Relaxed structures from a DFT study of C substituting for Si at the Σ3 (112)[1-10] symmetric tilt grain boundary in fluorite CoSi2

They can include metastable forms and reference structures, such as a clean host or a free molecule. Learned potentials proposed many of the starting structures, and made any amorphous part.

A slab (1 C, 66 Co and 131 Si atoms), relaxed in r2SCAN with the first 27 atoms held:
198
Lattice="11.276 0 0 0 9.2068 0 0 0 36.63" pbc="T T F"
Si 0.942 2.056 15.955
Si 4.701 2.056 15.955
Si 8.459 2.056 15.955
Co 0.942 4.343 16.138
Co 4.701 4.343 16.138
Co 8.459 4.343 16.138
Si 0.942 6.712 16.061
Si 4.701 6.712 16.061
Si 8.459 6.712 16.061
Si 2.821 5.323 17.182
Si 6.58 5.323 17.182
Si 10.339 5.323 17.182
Co 2.821 7.716 17.198
Co 6.58 7.716 17.198
Co 10.339 7.716 17.198
Si 2.821 0.9 17.333
Si 6.58 0.9 17.333
Si 10.339 0.9 17.333
Si 0.942 2.677 18.299
Si 4.701 2.677 18.299
Si 8.459 2.677 18.299
Co 0.942 4.953 18.475
Co 4.701 4.953 18.475
Co 8.459 4.953 18.475
Si 0.942 7.269 18.515
Si 4.701 7.269 18.515
Si 8.459 7.269 18.515
Co 6.588 4.244 6.506
Si 10.195 6.713 6.475
Si 6.588 6.446 6.579
Co 10.976 4.741 6.891
C 2.842 6.627 7.073
Si 1.825 5.051 7.178
Si 4.711 0.329 7.37
Si 4.714 4.964 7.444
Si 8.581 5.009 7.388
Co 0.944 7.131 7.44
Co 4.563 7.197 7.359
Si 0.937 0.284 7.54
Co 8.385 7.378 7.465
Si 8.448 0.384 7.592
Co 4.738 2.668 7.565
Co 2.857 1.128 8.468
Co 6.55 1.209 8.472
Co 10.357 1.178 8.497
Si 10.267 3.432 8.536
Si 2.784 8.069 8.502
Si 6.481 8.104 8.487
Si 10.334 8.092 8.516
Si 2.851 3.369 8.551
Si 6.672 3.482 8.564
Co 0.959 4.326 9.322
Si 0.964 1.942 9.558
Si 8.46 1.94 9.606
Co 4.708 4.202 9.611
Co 8.473 4.258 9.636
Si 4.699 6.514 9.595
Si 8.439 6.547 9.58
Si 0.927 6.58 9.64
Si 4.7 1.901 9.717
Si 2.813 5.005 10.636
Si 10.377 5.009 10.636
Si 2.82 0.419 10.668
Si 6.59 0.419 10.654
Si 10.338 0.433 10.665
Si 6.576 5.013 10.682
Co 2.821 7.316 10.656
Co 6.552 7.32 10.65
Co 10.337 7.323 10.664
Si 0.947 3.522 11.648
Co 0.949 1.225 11.743
Si 0.942 8.125 11.73
Si 4.69 8.085 11.74
Si 8.445 8.092 11.72
Co 4.707 1.163 11.807
Co 8.461 1.183 11.776
Si 4.706 3.483 11.788
Si 8.461 3.481 11.784
Co 2.8 4.242 12.818
Co 10.369 4.247 12.82
Si 2.818 6.546 12.819
Si 6.577 6.542 12.819
Si 10.339 6.548 12.822
Si 2.822 1.947 12.871
Si 6.586 1.942 12.879
Si 10.344 1.953 12.859
Co 6.583 4.239 12.869
Si 0.942 0.447 13.902
Si 4.698 0.421 13.941
Si 8.46 0.429 13.919
Si 0.946 5.039 13.923
Si 4.689 5.026 13.918
Si 8.476 5.027 13.915
Co 0.941 7.337 13.888
Co 4.699 7.316 13.897
Co 8.459 7.322 13.889
Si 2.82 8.108 14.912
Si 6.582 8.101 14.91
Si 10.338 8.111 14.91
Si 2.816 3.577 15.005
Si 6.581 3.573 15.031
Si 10.344 3.578 15.004
Co 2.82 1.18 15.102
Co 6.582 1.172 15.107
Co 10.338 1.183 15.095
Co 2.82 1.868 19.337
Co 6.58 1.869 19.336
Co 10.339 1.868 19.337
Si 2.821 8.74 19.431
Si 6.58 8.741 19.431
Si 10.339 8.74 19.43
Si 2.821 4.192 19.541
Si 6.58 4.193 19.542
Si 10.338 4.192 19.542
Si 0.942 1.146 20.53
Si 4.7 1.147 20.529
Si 8.459 1.147 20.529
Si 0.942 5.734 20.593
Si 4.701 5.734 20.593
Si 8.459 5.734 20.593
Co 0.941 8.069 20.587
Co 4.7 8.07 20.587
Co 8.459 8.07 20.587
Si 2.822 2.645 21.592
Si 6.581 2.645 21.592
Si 10.339 2.645 21.592
Co 2.821 4.964 21.675
Co 6.579 4.964 21.676
Co 10.338 4.964 21.676
Si 2.821 7.269 21.681
Si 6.579 7.269 21.682
Si 10.338 7.269 21.682
Co 0.942 1.901 22.689
Co 4.701 1.901 22.688
Co 8.459 1.901 22.688
Si 0.941 4.193 22.744
Si 4.699 4.194 22.744
Si 8.458 4.193 22.745
Si 0.942 8.809 22.756
Si 4.701 8.809 22.756
Si 8.46 8.809 22.756
Si 2.82 1.143 23.799
Si 6.579 1.143 23.799
Si 10.337 1.143 23.799
Si 2.823 5.734 23.842
Si 6.582 5.734 23.842
Si 10.341 5.734 23.842
Co 2.821 8.044 23.846
Co 6.58 8.044 23.846
Co 10.338 8.044 23.846
Si 0.944 2.657 24.88
Si 4.702 2.656 24.879
Si 8.461 2.656 24.879
Co 0.944 4.951 24.911
Co 4.703 4.951 24.911
Co 8.462 4.951 24.911
Si 0.941 7.253 24.913
Si 4.7 7.253 24.913
Si 8.459 7.253 24.913
Co 2.823 1.887 25.983
Co 6.581 1.887 25.983
Co 10.34 1.887 25.983
Si 2.823 4.196 26.006
Si 6.582 4.197 26.006
Si 10.34 4.197 26.006
Si 2.821 8.79 26.012
Si 6.58 8.79 26.012
Si 10.338 8.79 26.012
Si 0.943 1.137 27.055
Si 4.701 1.137 27.055
Si 8.46 1.137 27.055
Si 0.946 5.714 27.058
Si 4.704 5.714 27.058
Si 8.463 5.714 27.058
Co 0.94 8.016 27.098
Co 4.699 8.015 27.099
Co 8.457 8.016 27.099
Si 2.825 2.679 28.142
Si 6.584 2.679 28.142
Si 10.343 2.679 28.142
Co 2.825 4.985 28.183
Co 6.584 4.986 28.183
Co 10.343 4.986 28.183
Si 2.818 7.227 28.188
Si 6.577 7.227 28.188
Si 10.336 7.227 28.188
Si 0.946 4.136 29.139
Si 4.704 4.136 29.139
Si 8.463 4.136 29.139
Si 0.95 8.849 29.145
Si 4.708 8.849 29.145
Si 8.466 8.849 29.146
Co 0.947 1.869 29.246
Co 4.706 1.869 29.246
Co 8.464 1.869 29.246
Si 2.827 1.104 30.135
Si 6.586 1.104 30.135
Si 10.344 1.104 30.135

A slab (66 Co and 132 Si atoms), relaxed in r2SCAN with the first 27 atoms held:
198
Lattice="11.276 0 0 0 9.2068 0 0 0 36.63" pbc="T T F"
Si 0.942 2.056 15.955
Si 4.701 2.056 15.955
Si 8.459 2.056 15.955
Co 0.942 4.343 16.138
Co 4.701 4.343 16.138
Co 8.459 4.343 16.138
Si 0.942 6.712 16.061
Si 4.701 6.712 16.061
Si 8.459 6.712 16.061
Si 2.821 5.323 17.182
Si 6.58 5.323 17.182
Si 10.339 5.323 17.182
Co 2.821 7.716 17.198
Co 6.58 7.716 17.198
Co 10.339 7.716 17.198
Si 2.821 0.9 17.333
Si 6.58 0.9 17.333
Si 10.339 0.9 17.333
Si 0.942 2.677 18.299
Si 4.701 2.677 18.299
Si 8.459 2.677 18.299
Co 0.942 4.953 18.475
Co 4.701 4.953 18.475
Co 8.459 4.953 18.475
Si 0.942 7.269 18.515
Si 4.701 7.269 18.515
Si 8.459 7.269 18.515
Co 6.575 4.16 6.5
Co 10.372 4.208 6.486
Si 6.63 6.394 6.529
Si 2.782 6.535 6.526
Si 10.315 6.45 6.55
Co 4.7 7.257 7.323
Si 4.698 0.354 7.354
Si 0.95 5.023 7.428
Si 4.688 4.99 7.375
Si 8.472 4.981 7.429
Co 0.935 7.307 7.415
Co 8.452 7.299 7.445
Si 0.943 0.368 7.539
Si 8.464 0.359 7.548
Co 4.703 2.702 7.57
Si 2.756 3.463 8.436
Co 2.854 1.206 8.457
Co 6.559 1.215 8.453
Co 10.344 1.218 8.477
Si 2.844 8.119 8.48
Si 6.551 8.115 8.459
Si 10.34 8.115 8.495
Si 6.648 3.477 8.588
Si 10.333 3.465 8.574
Si 4.699 6.538 9.536
Si 0.963 1.938 9.595
Si 8.458 1.937 9.6
Co 4.678 4.23 9.567
Co 0.979 4.253 9.582
Co 8.473 4.259 9.641
Si 0.948 6.557 9.573
Si 8.456 6.55 9.587
Si 4.702 1.921 9.701
Si 2.816 0.43 10.643
Si 6.589 0.427 10.636
Si 10.341 0.436 10.648
Co 2.837 7.328 10.636
Co 6.559 7.326 10.624
Co 10.347 7.325 10.649
Si 2.844 5.023 10.674
Si 6.553 5.022 10.666
Si 10.372 5.023 10.67
Si 0.953 8.099 11.72
Si 4.701 8.093 11.729
Si 8.453 8.094 11.711
Co 0.947 1.184 11.768
Co 4.704 1.172 11.79
Co 8.456 1.181 11.769
Si 0.945 3.485 11.758
Si 4.696 3.497 11.765
Si 8.462 3.476 11.788
Co 6.575 4.245 12.85
Si 10.338 6.548 12.815
Si 2.821 6.551 12.807
Si 6.579 6.552 12.803
Si 2.821 1.946 12.87
Si 6.582 1.945 12.87
Si 10.341 1.944 12.859
Co 2.821 4.246 12.855
Co 10.346 4.244 12.852
Si 0.942 0.433 13.915
Si 4.7 0.427 13.93
Si 8.459 0.43 13.915
Si 0.946 5.035 13.924
Si 4.699 5.034 13.924
Si 8.459 5.031 13.92
Co 0.942 7.327 13.887
Co 4.702 7.322 13.889
Co 8.457 7.325 13.884
Si 2.822 8.104 14.908
Si 6.582 8.104 14.909
Si 10.338 8.107 14.908
Si 2.82 3.573 15.022
Si 6.58 3.575 15.021
Si 10.339 3.575 15.02
Co 2.821 1.178 15.102
Co 6.582 1.178 15.101
Co 10.338 1.18 15.098
Co 2.821 1.869 19.336
Co 6.58 1.869 19.337
Co 10.338 1.869 19.337
Si 2.821 8.74 19.43
Si 6.58 8.741 19.431
Si 10.339 8.741 19.43
Si 2.821 4.192 19.542
Si 6.58 4.192 19.542
Si 10.338 4.192 19.542
Si 0.942 1.147 20.529
Si 4.7 1.147 20.529
Si 8.459 1.147 20.529
Si 0.942 5.734 20.593
Si 4.701 5.733 20.593
Si 8.46 5.733 20.593
Co 0.942 8.069 20.587
Co 4.7 8.069 20.587
Co 8.459 8.069 20.587
Si 2.822 2.645 21.592
Si 6.581 2.645 21.592
Si 10.339 2.645 21.592
Co 2.821 4.963 21.675
Co 6.58 4.963 21.676
Co 10.338 4.963 21.676
Si 2.821 7.269 21.681
Si 6.58 7.269 21.681
Si 10.338 7.269 21.681
Co 0.942 1.9 22.688
Co 4.701 1.9 22.688
Co 8.46 1.9 22.688
Si 0.941 4.192 22.744
Si 4.699 4.192 22.744
Si 8.458 4.192 22.744
Si 0.942 8.809 22.756
Si 4.701 8.808 22.756
Si 8.46 8.809 22.756
Si 2.82 1.142 23.799
Si 6.579 1.142 23.799
Si 10.338 1.142 23.799
Si 2.824 5.733 23.842
Si 6.582 5.733 23.842
Si 10.341 5.733 23.842
Co 2.821 8.043 23.846
Co 6.58 8.043 23.846
Co 10.338 8.043 23.846
Si 0.944 2.655 24.879
Si 4.702 2.655 24.879
Si 8.461 2.655 24.879
Co 0.945 4.95 24.91
Co 4.703 4.95 24.91
Co 8.462 4.95 24.91
Si 0.941 7.252 24.912
Si 4.7 7.252 24.912
Si 8.459 7.252 24.913
Co 2.823 1.886 25.983
Co 6.582 1.886 25.983
Co 10.34 1.886 25.983
Si 2.823 4.195 26.006
Si 6.582 4.195 26.006
Si 10.341 4.195 26.006
Si 2.821 8.789 26.011
Si 6.58 8.789 26.011
Si 10.339 8.789 26.011
Si 0.943 1.136 27.055
Si 4.701 1.136 27.055
Si 8.46 1.136 27.055
Si 0.946 5.713 27.058
Si 4.705 5.713 27.058
Si 8.463 5.713 27.058
Co 0.94 8.014 27.098
Co 4.699 8.014 27.098
Co 8.457 8.014 27.099
Si 2.825 2.678 28.141
Si 6.584 2.678 28.141
Si 10.343 2.678 28.141
Co 2.825 4.984 28.183
Co 6.584 4.984 28.183
Co 10.343 4.984 28.183
Si 2.819 7.226 28.188
Si 6.577 7.226 28.188
Si 10.336 7.226 28.188
Si 0.946 4.135 29.138
Si 4.704 4.135 29.138
Si 8.463 4.136 29.139
Si 0.949 8.848 29.145
Si 4.708 8.848 29.145
Si 8.467 8.848 29.145
Co 0.947 1.868 29.245
Co 4.706 1.868 29.245
Co 8.464 1.869 29.245
Si 2.827 1.103 30.135
Si 6.586 1.103 30.135
Si 10.344 1.103 30.135

A slab (1 C, 66 Co and 131 Si atoms), relaxed in r2SCAN with the first 27 atoms held:
198
Lattice="11.276 0 0 0 9.2068 0 0 0 36.63" pbc="T T F"
Si 0.942 2.056 15.955
Si 4.701 2.056 15.955
Si 8.459 2.056 15.955
Co 0.942 4.343 16.138
Co 4.701 4.343 16.138
Co 8.459 4.343 16.138
Si 0.942 6.712 16.061
Si 4.701 6.712 16.061
Si 8.459 6.712 16.061
Si 2.821 5.323 17.182
Si 6.58 5.323 17.182
Si 10.339 5.323 17.182
Co 2.821 7.716 17.198
Co 6.58 7.716 17.198
Co 10.339 7.716 17.198
Si 2.821 0.9 17.333
Si 6.58 0.9 17.333
Si 10.339 0.9 17.333
Si 0.942 2.677 18.299
Si 4.701 2.677 18.299
Si 8.459 2.677 18.299
Co 0.942 4.953 18.475
Co 4.701 4.953 18.475
Co 8.459 4.953 18.475
Si 0.942 7.269 18.515
Si 4.701 7.269 18.515
Si 8.459 7.269 18.515
Co 2.831 4.142 6.496
Co 6.59 4.142 6.496
Co 10.348 4.142 6.496
Si 2.828 6.377 6.549
Si 6.587 6.377 6.549
Si 10.345 6.377 6.548
Si 0.951 4.949 7.436
Si 4.709 4.949 7.436
Si 8.468 4.949 7.436
Co 0.949 7.262 7.412
Co 4.707 7.262 7.412
Co 8.466 7.262 7.412
Si 0.946 0.348 7.507
Si 4.704 0.348 7.507
Si 8.463 0.348 7.507
Co 2.826 1.196 8.455
Co 6.585 1.196 8.455
Co 10.343 1.196 8.455
Si 2.828 8.095 8.473
Si 6.587 8.095 8.473
Si 10.345 8.095 8.473
Si 2.823 3.446 8.587
Si 6.582 3.446 8.587
Si 10.34 3.446 8.587
Si 0.947 1.937 9.59
Si 4.705 1.937 9.59
Si 8.464 1.937 9.59
Co 0.945 4.244 9.636
Co 4.704 4.244 9.636
Co 8.463 4.244 9.636
Si 0.945 6.536 9.575
Si 4.704 6.536 9.575
Si 8.462 6.536 9.575
Si 2.824 0.433 10.635
Si 6.583 0.434 10.635
Si 10.341 0.434 10.634
Co 2.825 7.327 10.638
Co 6.584 7.327 10.638
Co 10.342 7.327 10.638
Si 2.826 5.025 10.681
Si 6.584 5.025 10.681
Si 10.343 5.025 10.681
Si 0.946 8.1 11.716
Si 4.704 8.1 11.716
Si 8.463 8.1 11.716
Co 0.945 1.18 11.765
Co 4.703 1.18 11.765
Co 8.462 1.18 11.765
Si 0.942 3.475 11.793
Si 4.7 3.475 11.793
Si 8.459 3.475 11.793
Si 2.821 6.552 12.813
Si 6.579 6.552 12.812
Si 10.338 6.552 12.812
Si 2.824 1.944 12.859
Si 6.582 1.944 12.858
Si 10.341 1.944 12.859
Co 2.822 4.246 12.864
Co 6.58 4.246 12.864
Co 10.339 4.246 12.864
Si 0.942 0.434 13.914
Si 4.7 0.434 13.914
Si 8.459 0.433 13.914
Si 0.943 5.036 13.927
Si 4.702 5.036 13.927
Si 8.46 5.036 13.927
Co 0.942 7.329 13.887
Co 4.701 7.329 13.887
Co 8.459 7.329 13.887
Si 2.822 8.108 14.91
Si 6.581 8.108 14.909
Si 10.339 8.108 14.91
Si 2.821 3.575 15.026
Si 6.58 3.575 15.026
Si 10.338 3.575 15.026
Co 2.822 1.181 15.097
Co 6.58 1.181 15.096
Co 10.339 1.181 15.096
Co 2.821 1.869 19.336
Co 6.581 1.87 19.338
Co 10.338 1.87 19.338
Si 2.822 8.74 19.427
Si 6.58 8.741 19.429
Si 10.34 8.741 19.429
Si 2.821 4.193 19.548
Si 6.579 4.194 19.546
Si 10.338 4.194 19.546
Si 0.942 1.149 20.531
Si 8.459 1.148 20.532
Si 4.701 1.15 20.532
Si 0.946 5.731 20.596
Si 4.698 5.731 20.595
Si 8.46 5.73 20.595
Co 0.944 8.071 20.585
Co 4.699 8.072 20.584
Co 8.46 8.069 20.584
Si 2.823 2.645 21.588
Si 6.582 2.645 21.595
Si 10.34 2.645 21.594
Co 2.822 4.959 21.684
Co 6.576 4.963 21.681
Co 10.342 4.962 21.681
Si 2.821 7.266 21.686
Si 6.578 7.268 21.674
Si 10.34 7.267 21.674
Co 0.945 1.905 22.691
Co 4.7 1.907 22.693
Co 8.461 1.901 22.696
Si 8.457 4.194 22.743
Si 0.941 4.201 22.761
Si 4.699 4.203 22.764
Si 0.949 8.809 22.757
Si 4.698 8.81 22.756
Si 8.462 8.81 22.752
Si 2.821 1.129 23.794
Si 6.576 1.144 23.808
Si 10.344 1.143 23.808
Si 2.826 5.732 23.846
Si 6.576 5.739 23.843
Si 10.348 5.739 23.844
Co 2.824 8.034 23.847
Co 6.577 8.048 23.827
Co 10.344 8.047 23.828
Si 0.941 2.657 24.887
Si 4.71 2.659 24.888
Si 8.463 2.653 24.887
Co 8.462 4.945 24.905
Co 0.948 4.962 24.944
Co 4.701 4.964 24.946
Si 8.46 7.249 24.877
Si 0.939 7.268 24.918
Si 4.707 7.271 24.921
Co 2.825 1.867 25.958
Co 6.583 1.9 25.996
Co 10.342 1.901 25.996
Si 2.824 4.169 26.005
Si 6.593 4.203 26.016
Si 10.33 4.203 26.015
Si 2.825 8.769 26.015
Si 6.583 8.803 26
Si 10.344 8.805 25.999
Si 8.464 5.747 27.049
Co 8.464 8.037 27.017
Si 0.953 1.138 27.067
Si 4.695 1.14 27.067
Si 8.461 1.125 27.076
Si 0.928 5.725 27.102
Si 4.724 5.726 27.104
Co 0.896 8.019 27.116
Co 4.751 8.021 27.121
Si 2.826 2.615 28.116
Si 2.822 7.167 28.082
Si 6.583 2.654 28.154
Si 10.344 2.654 28.155
Co 2.825 4.901 28.158
Co 6.626 4.982 28.184
Co 10.303 4.982 28.183
Si 6.598 7.246 28.224
Si 10.326 7.247 28.227
Si 8.464 4.072 29.146
Si 0.896 4.159 29.09
Si 4.755 4.157 29.087
Si 8.465 8.753 29.144
Si 1.231 8.898 29.18
Si 4.396 8.902 29.181
Co 8.465 1.78 29.294
Co 0.961 1.909 29.256
Co 4.691 1.907 29.258
C 2.814 8.157 29.656
Si 10.394 1.234 30.208
Si 6.537 1.25 30.214

A slab (1 C, 66 Co and 131 Si atoms), relaxed in r2SCAN with the first 27 atoms held:
198
Lattice="11.276 0 0 0 9.2068 0 0 0 36.63" pbc="T T F"
Si 0.942 2.056 15.955
Si 4.701 2.056 15.955
Si 8.459 2.056 15.955
Co 0.942 4.343 16.138
Co 4.701 4.343 16.138
Co 8.459 4.343 16.138
Si 0.942 6.712 16.061
Si 4.701 6.712 16.061
Si 8.459 6.712 16.061
Si 2.821 5.323 17.182
Si 6.58 5.323 17.182
Si 10.339 5.323 17.182
Co 2.821 7.716 17.198
Co 6.58 7.716 17.198
Co 10.339 7.716 17.198
Si 2.821 0.9 17.333
Si 6.58 0.9 17.333
Si 10.339 0.9 17.333
Si 0.942 2.677 18.299
Si 4.701 2.677 18.299
Si 8.459 2.677 18.299
Co 0.942 4.953 18.475
Co 4.701 4.953 18.475
Co 8.459 4.953 18.475
Si 0.942 7.269 18.515
Si 4.701 7.269 18.515
Si 8.459 7.269 18.515
Co 2.831 4.141 6.496
Co 6.59 4.141 6.496
Co 10.348 4.14 6.496
Si 2.828 6.376 6.548
Si 6.587 6.376 6.548
Si 10.346 6.376 6.548
Si 0.951 4.948 7.436
Si 4.71 4.948 7.436
Si 8.468 4.948 7.436
Co 0.949 7.261 7.412
Co 4.708 7.261 7.412
Co 8.466 7.261 7.412
Si 0.946 0.347 7.507
Si 4.705 0.347 7.507
Si 8.463 0.347 7.507
Co 2.826 1.195 8.454
Co 6.585 1.195 8.454
Co 10.343 1.195 8.454
Si 2.828 8.094 8.473
Si 6.587 8.094 8.473
Si 10.346 8.094 8.473
Si 2.823 3.445 8.587
Si 6.582 3.445 8.587
Si 10.341 3.445 8.587
Si 0.947 1.936 9.59
Si 4.706 1.936 9.59
Si 8.464 1.936 9.59
Co 0.946 4.243 9.636
Co 4.704 4.243 9.636
Co 8.463 4.243 9.636
Si 0.945 6.535 9.575
Si 4.704 6.535 9.574
Si 8.463 6.535 9.575
Si 2.824 0.433 10.634
Si 6.583 0.433 10.634
Si 10.342 0.433 10.634
Co 2.825 7.326 10.638
Co 6.584 7.326 10.638
Co 10.342 7.326 10.638
Si 2.826 5.024 10.681
Si 6.585 5.024 10.681
Si 10.343 5.024 10.681
Si 0.946 8.098 11.716
Si 4.705 8.099 11.716
Si 8.463 8.098 11.716
Co 0.945 1.179 11.765
Co 4.704 1.179 11.765
Co 8.462 1.179 11.765
Si 0.942 3.474 11.793
Si 4.7 3.474 11.793
Si 8.459 3.474 11.793
Si 2.821 6.551 12.812
Si 6.579 6.551 12.812
Si 10.338 6.551 12.812
Si 2.824 1.943 12.859
Si 6.583 1.943 12.858
Si 10.341 1.943 12.858
Co 2.822 4.245 12.864
Co 6.581 4.245 12.864
Co 10.339 4.245 12.864
Si 0.942 0.433 13.914
Si 4.701 0.433 13.914
Si 8.459 0.433 13.914
Si 0.943 5.035 13.927
Si 4.702 5.035 13.927
Si 8.46 5.035 13.927
Co 0.942 7.328 13.887
Co 4.701 7.328 13.887
Co 8.459 7.328 13.887
Si 2.822 8.107 14.909
Si 6.581 8.107 14.909
Si 10.339 8.107 14.909
Si 2.821 3.574 15.026
Si 6.58 3.574 15.026
Si 10.338 3.574 15.026
Co 2.822 1.18 15.097
Co 6.58 1.18 15.096
Co 10.339 1.18 15.096
Co 2.822 1.87 19.335
Co 6.58 1.869 19.336
Co 10.339 1.87 19.336
Si 2.821 8.741 19.43
Si 6.58 8.74 19.431
Si 10.34 8.741 19.432
Si 2.821 4.196 19.545
Si 6.579 4.195 19.543
Si 10.339 4.195 19.543
Si 4.7 1.15 20.529
Si 8.46 1.148 20.528
Si 0.943 1.15 20.529
Si 0.944 5.736 20.593
Si 4.701 5.735 20.593
Si 8.46 5.734 20.593
Co 0.945 8.072 20.589
Co 4.698 8.072 20.588
Co 8.46 8.07 20.589
Si 6.583 2.648 21.59
Si 10.341 2.649 21.591
Si 2.824 2.652 21.588
Co 2.822 4.97 21.678
Co 6.579 4.967 21.677
Co 10.339 4.968 21.677
Si 2.821 7.278 21.697
Si 6.577 7.273 21.683
Si 10.341 7.274 21.685
Co 0.945 1.911 22.685
Co 4.701 1.91 22.685
Co 8.461 1.902 22.684
Si 8.458 4.196 22.744
Si 0.943 4.204 22.751
Si 4.699 4.204 22.752
Si 0.952 8.815 22.758
Si 4.697 8.815 22.757
Si 8.463 8.808 22.76
Si 2.822 1.146 23.794
Si 6.58 1.146 23.793
Si 10.341 1.147 23.794
Si 2.826 5.739 23.843
Si 6.583 5.739 23.84
Si 10.345 5.74 23.841
Co 6.57 8.048 23.847
Co 10.354 8.049 23.85
Co 2.824 8.048 23.868
Si 0.948 2.665 24.874
Si 4.705 2.664 24.873
Si 8.464 2.657 24.876
Co 0.944 4.966 24.925
Co 4.707 4.966 24.924
Co 8.464 4.953 24.908
Si 0.947 7.267 24.943
Si 4.701 7.267 24.941
Si 8.46 7.251 24.884
Co 2.826 1.888 25.974
Co 6.583 1.896 25.976
Co 10.345 1.896 25.978
Si 2.825 4.201 25.985
Si 6.59 4.2 26.005
Si 10.336 4.2 26.006
Si 2.825 8.792 26.026
Si 6.563 8.796 26.015
Si 10.366 8.796 26.018
Si 0.928 1.132 27.028
Si 4.722 1.131 27.026
Co 8.463 8.04 27.026
Si 8.462 1.129 27.059
Si 0.942 5.701 27.081
Si 4.711 5.701 27.079
Si 8.466 5.731 27.062
Co 0.944 8.019 27.169
Co 4.707 8.019 27.165
Si 2.827 2.672 28.112
Si 6.544 2.656 28.141
Si 10.386 2.658 28.142
Si 2.826 7.114 28.142
Si 6.636 7.215 28.141
Si 10.288 7.217 28.144
Co 2.827 4.92 28.179
Co 6.585 4.967 28.186
Co 10.345 4.967 28.186
Si 8.465 4.128 29.114
Co 8.466 1.885 29.222
Si 0.932 4.125 29.154
Si 4.722 4.124 29.152
Si 8.465 8.798 29.171
Si 1.516 8.915 29.153
Si 4.138 8.913 29.153
Co 1.02 1.816 29.272
Co 4.636 1.814 29.269
C 2.828 1.13 29.445
Si 6.59 1.185 30.127
Si 10.342 1.186 30.128
